Relaxed crystal structures

NdCoSi3 (I4mm), relaxed in r2SCAN:
{"group": "I4mm", "cell": {"a": 4.116, "c": 9.575}, "sites": [["Nd", "2a", 0, 0, 0], ["Co", "2a", 0, 0, 0.3424], ["Si", "2a", 0, 0, 0.5773], ["Si", "4b", 0, 0.5, 0.2431]]}

NdPt3Si (P4mm), relaxed in r2SCAN:
{"group": "P4mm", "cell": {"a": 4.091, "c": 5.458}, "sites": [["Nd", "1b", 0.5, 0.5, 0.147], ["Pt", "2c", 0.5, 0, 0.641], ["Pt", "1a", 0, 0, -0.0062], ["Si", "1a", 0, 0, 0.4139]]}

NdScTe3 (Cmcm), relaxed in r2SCAN:
{"group": "Cmcm", "cell": {"a": 4.242, "b": 13.804, "c": 10.514}, "sites": [["Nd", "4c", 0, 0.7486, 0.25], ["Sc", "4a", 0, 0, 0], ["Te", "8f", 0, 0.3578, 0.057], ["Te", "4c", 0, 0.0797, 0.25]]}

NdInTe3 (Cmcm), relaxed in r2SCAN:
{"group": "Cmcm", "cell": {"a": 4.358, "b": 14.234, "c": 10.263}, "sites": [["Nd", "4c", 0, 0.7513, 0.25], ["In", "4a", 0, 0, 0], ["Te", "8f", 0, 0.352, 0.0504], ["Te", "4c", 0, 0.0874, 0.25]]}

NdYTe3 (Cmcm), relaxed in r2SCAN:
{"group": "Cmcm", "cell": {"a": 4.322, "b": 14.285, "c": 10.836}, "sites": [["Nd", "4c", 0, 0.7511, 0.25], ["Y", "4a", 0, 0, 0], ["Te", "8f", 0, 0.3541, 0.064], ["Te", "4c", 0, 0.0909, 0.25]]}

NdIrGe3 (I4mm), relaxed in r2SCAN:
{"group": "I4mm", "cell": {"a": 4.416, "c": 10.046}, "sites": [["Nd", "2a", 0, 0, 0], ["Ir", "2a", 0, 0, 0.339], ["Ge", "2a", 0, 0, 0.5768], ["Ge", "4b", 0, 0.5, 0.2343]]}

NdIrGe3H (Cm), relaxed in r2SCAN:
{"group": "Cm", "cell": {"a": 11.513, "b": 4.409, "c": 4.674, "beta": 119.54}, "sites": [["Nd", "2a", 0, 0, 0], ["Ir", "2a", 0.3318, 0, 0.3526], ["Ge", "2a", 0.5703, 0, 0.5774], ["Ge", "2a", 0.7466, 0, 0.1796], ["Ge", "2a", 0.2385, 0, 0.7298], ["H", "2a", 0.5919, 0, 0.2274]]}

NdIrSi3H (Cm), relaxed in r2SCAN:
{"group": "Cm", "cell": {"a": 11.146, "b": 4.214, "c": 4.483, "beta": 117.81}, "sites": [["Nd", "2a", 0, 0, 0], ["Ir", "2a", 0.3361, 0, 0.3517], ["Si", "2a", 0.5737, 0, 0.5835], ["Si", "2a", 0.7461, 0, 0.1538], ["Si", "2a", 0.2379, 0, 0.7322], ["H", "2a", 0.6041, 0, 0.2521]]}

NdScTe3 (Cmcm), relaxed in LDA:
{"group": "Cmcm", "cell": {"a": 4.127, "b": 13.396, "c": 10.291}, "sites": [["Nd", "4c", 0, 0.7497, 0.25], ["Sc", "4a", 0, 0, 0], ["Te", "8f", 0, 0.3559, 0.0557], ["Te", "4c", 0, 0.0773, 0.25]]}

NdScTe3 (C2/c), relaxed in r2SCAN:
{"group": "C2/c", "cell": {"a": 7.492, "b": 13.292, "c": 8.677, "beta": 125.82}, "sites": [["Nd", "4e", 0, 0.3354, 0.25], ["Sc", "4e", 0, 0.6618, 0.25], ["Te", "4b", 0, 0.5, 0], ["Te", "8f", 0.5175, 0.3236, 0.4913]]}

NdScTe3 (R3c), relaxed in r2SCAN:
{"group": "R3c", "cell": {"a": 7.667, "c": 20.373}, "sites": [["Nd", "6a", 0, 0, 0.305], ["Sc", "6a", 0, 0, -0.0023], ["Te", "18b", 0.0463, 0.3393, 0.0774]]}
